Relaxed structures: BaCaAg4S4

In BaCaAg4S4, every Ba atom was replaced by Sr or Cd. Each began in the structure of BaCaAg4S4, and the atoms and the lattice relaxed within its symmetry.

BaCaAg4S4 (C2/m), relaxed in HSE06 (our DFT code):
{"group": "C2/m", "cell": {"a": 15.909, "b": 4.316, "c": 7.476, "beta": 117.96}, "sites": [["Ag", "4i", 0.1882, 0, 0.8555], ["Ag", "4i", 0.1894, 0.5, 0.3557], ["Ba", "2a", 0, 0, 0], ["Ca", "2d", 0, 0.5, 0.5], ["S", "4i", 0.1193, 0, 0.4628], ["S", "4i", 0.1211, 0.5, 0.9405]]}

BaCaAg4S4 (C2/m), relaxed in AM05 (VASP):
{"group": "C2/m", "cell": {"a": 15.666, "b": 4.243, "c": 7.357, "beta": 117.96}, "sites": [["Ag", "4i", 0.1874, 0, 0.854], ["Ag", "4i", 0.1895, 0.5, 0.3557], ["Ba", "2a", 0, 0, 0], ["Ca", "2d", 0, 0.5, 0.5], ["S", "4i", 0.1207, 0, 0.4637], ["S", "4i", 0.1229, 0.5, 0.9429]]}

BaCaAg4S4 (C2/m), relaxed in MS-B86bl (VASP):
{"group": "C2/m", "cell": {"a": 15.97, "b": 4.326, "c": 7.496, "beta": 117.89}, "sites": [["Ag", "4i", 0.1911, 0, 0.8587], ["Ag", "4i", 0.193, 0.5, 0.3601], ["Ba", "2a", 0, 0, 0], ["Ca", "2d", 0, 0.5, 0.5], ["S", "4i", 0.1199, 0, 0.4639], ["S", "4i", 0.1217, 0.5, 0.9405]]}

BaCaAg4S4 (C2/m), relaxed in LDA (SIESTA):
{"group": "C2/m", "cell": {"a": 15.44, "b": 4.194, "c": 7.268, "beta": 117.91}, "sites": [["Ag", "4i", 0.1886, 0, 0.854], ["Ag", "4i", 0.189, 0.5, 0.3556], ["Ba", "2a", 0, 0, 0], ["Ca", "2d", 0, 0.5, 0.5], ["S", "4i", 0.1195, 0, 0.463], ["S", "4i", 0.1219, 0.5, 0.9407]]}

SrCaAg4S4 (C2/m), relaxed in PBEsol (our DFT code):
{"group": "C2/m", "cell": {"a": 15.398, "b": 4.18, "c": 7.235, "beta": 117.98}, "sites": [["Ag", "4i", 0.1877, 0.5, 0.3546], ["Ag", "4i", 0.1878, 0, 0.8543], ["Ca", "2d", 0, 0.5, 0.5], ["S", "4i", 0.1169, 0, 0.4553], ["S", "4i", 0.118, 0.5, 0.9453], ["Sr", "2a", 0, 0, 0]]}

SrCaAg4S4 (C2/m), relaxed in r2SCAN (our DFT code):
{"group": "C2/m", "cell": {"a": 15.69, "b": 4.234, "c": 7.33, "beta": 117.82}, "sites": [["Ag", "4i", 0.19, 0.5, 0.3568], ["Ag", "4i", 0.1906, 0, 0.8573], ["Ca", "2d", 0, 0.5, 0.5], ["S", "4i", 0.1155, 0, 0.4547], ["S", "4i", 0.1165, 0.5, 0.943], ["Sr", "2a", 0, 0, 0]]}

SrCaAg4S4 (C2/m), relaxed in MS-B86bl (VASP):
{"group": "C2/m", "cell": {"a": 15.765, "b": 4.268, "c": 7.391, "beta": 117.94}, "sites": [["Ag", "4i", 0.1912, 0, 0.858], ["Ag", "4i", 0.1913, 0.5, 0.3579], ["Ca", "2d", 0, 0.5, 0.5], ["S", "4i", 0.1169, 0, 0.4559], ["S", "4i", 0.1178, 0.5, 0.9446], ["Sr", "2a", 0, 0, 0]]}

CaCdAg4S4 (C2/m), relaxed in PBEsol (our DFT code):
{"group": "C2/m", "cell": {"a": 15.212, "b": 4.11, "c": 7.011, "beta": 116.94}, "sites": [["Ag", "4i", 0.192, 0, 0.8558], ["Ag", "4i", 0.1921, 0.5, 0.3675], ["Ca", "2d", 0, 0.5, 0.5], ["Cd", "2a", 0, 0, 0], ["S", "4i", 0.1101, 0, 0.4376], ["S", "4i", 0.1117, 0.5, 0.9514]]}

CaCdAg4S4 (C2/m), relaxed in r2SCAN (our DFT code):
{"group": "C2/m", "cell": {"a": 15.504, "b": 4.149, "c": 7.099, "beta": 116.93}, "sites": [["Ag", "4i", 0.1933, 0, 0.8578], ["Ag", "4i", 0.1938, 0.5, 0.3669], ["Ca", "2d", 0, 0.5, 0.5], ["Cd", "2a", 0, 0, 0], ["S", "4i", 0.1091, 0, 0.4362], ["S", "4i", 0.1103, 0.5, 0.9494]]}

CaCdAg4S4 (C2/m), relaxed in AM05 (VASP):
{"group": "C2/m", "cell": {"a": 15.231, "b": 4.12, "c": 7.04, "beta": 117.04}, "sites": [["Ag", "4i", 0.1919, 0.5, 0.3672], ["Ag", "4i", 0.1922, 0, 0.8556], ["Ca", "2d", 0, 0.5, 0.5], ["Cd", "2a", 0, 0, 0], ["S", "4i", 0.1109, 0, 0.439], ["S", "4i", 0.1122, 0.5, 0.9517]]}

CaCdAg4S4 (C2/m), relaxed in MS-B86bl (VASP):
{"group": "C2/m", "cell": {"a": 15.537, "b": 4.192, "c": 7.143, "beta": 117.06}, "sites": [["Ag", "4i", 0.1935, 0, 0.8591], ["Ag", "4i", 0.1949, 0.5, 0.3674], ["Ca", "2d", 0, 0.5, 0.5], ["Cd", "2a", 0, 0, 0], ["S", "4i", 0.1104, 0, 0.4359], ["S", "4i", 0.112, 0.5, 0.9512]]}

CaCdAg4S4 (C2/m), relaxed in LDA (SIESTA):
{"group": "C2/m", "cell": {"a": 14.966, "b": 4.078, "c": 6.949, "beta": 117.13}, "sites": [["Ag", "4i", 0.1913, 0, 0.8569], ["Ag", "4i", 0.1913, 0.5, 0.3653], ["Ca", "2d", 0, 0.5, 0.5], ["Cd", "2a", 0, 0, 0], ["S", "4i", 0.1092, 0, 0.4379], ["S", "4i", 0.1097, 0.5, 0.9497]]}

SrCaAg4S4 (C2/m), held on the lattice of BaCaAg4S4, relaxed in HSE06 (our DFT code):
{"group": "C2/m", "cell": {"a": 15.909, "b": 4.316, "c": 7.477, "beta": 117.96}, "sites": [["Ag", "4i", 0.1884, 0, 0.8553], ["Ag", "4i", 0.1888, 0.5, 0.3552], ["Ca", "2d", 0, 0.5, 0.5], ["S", "4i", 0.1166, 0, 0.4551], ["S", "4i", 0.1174, 0.5, 0.9446], ["Sr", "2a", 0, 0, 0]]}

SrCaAg4S4 (C2/m), held on the lattice of BaCaAg4S4, relaxed in PBEsol (our DFT code):
{"group": "C2/m", "cell": {"a": 15.631, "b": 4.232, "c": 7.337, "beta": 117.93}, "sites": [["Ag", "4i", 0.1883, 0, 0.8547], ["Ag", "4i", 0.1888, 0.5, 0.3553], ["Ca", "2d", 0, 0.5, 0.5], ["S", "4i", 0.1177, 0, 0.456], ["S", "4i", 0.1188, 0.5, 0.9461], ["Sr", "2a", 0, 0, 0]]}

SrCaAg4S4 (C2/m), held on the lattice of BaCaAg4S4, relaxed in r2SCAN (our DFT code):
{"group": "C2/m", "cell": {"a": 15.898, "b": 4.299, "c": 7.455, "beta": 117.8}, "sites": [["Ag", "4i", 0.1914, 0.5, 0.3578], ["Ag", "4i", 0.1914, 0, 0.8577], ["Ca", "2d", 0, 0.5, 0.5], ["S", "4i", 0.116, 0, 0.4549], ["S", "4i", 0.117, 0.5, 0.9431], ["Sr", "2a", 0, 0, 0]]}

SrCaAg4S4 (C2/m), held on the lattice of BaCaAg4S4, relaxed in MS-B86bl (VASP):
{"group": "C2/m", "cell": {"a": 15.971, "b": 4.327, "c": 7.497, "beta": 117.89}, "sites": [["Ag", "4i", 0.1925, 0, 0.8598], ["Ag", "4i", 0.1932, 0.5, 0.3605], ["Ca", "2d", 0, 0.5, 0.5], ["S", "4i", 0.1172, 0, 0.4563], ["S", "4i", 0.118, 0.5, 0.9446], ["Sr", "2a", 0, 0, 0]]}
